Relaxed crystal structures

NaGaGeS4 (P21/c), relaxed in r2SCAN+rVV10:
{"group": "P2_1/c", "cell": {"a": 6.595, "b": 15.179, "c": 7.066, "beta": 88.51}, "sites": [["Na", "4e", 0.1643, 0.8817, 0.3729], ["Ge", "4e", 0.9376, 0.9175, 0.907], ["Ga", "4e", 0.6848, 0.7722, 0.5944], ["S", "4e", 0.4886, 0.7654, 0.3431], ["S", "4e", 0.81, 0.9165, 0.6221], ["S", "4e", -0.0049, 0.7927, 1.0525], ["S", "4e", 0.7631, 1.012, 0.0949]]}

NaGaGeS4 (I-4), relaxed in r2SCAN+rVV10:
{"group": "I-4", "cell": {"a": 6.147, "c": 8.519}, "sites": [["Na", "2d", 0, 0.5, 0.75], ["Ga", "2b", 0, 0, 0.5], ["Ge", "2c", 0, 0.5, 0.25], ["S", "8g", 0.2011, 0.2748, 0.3926]]}
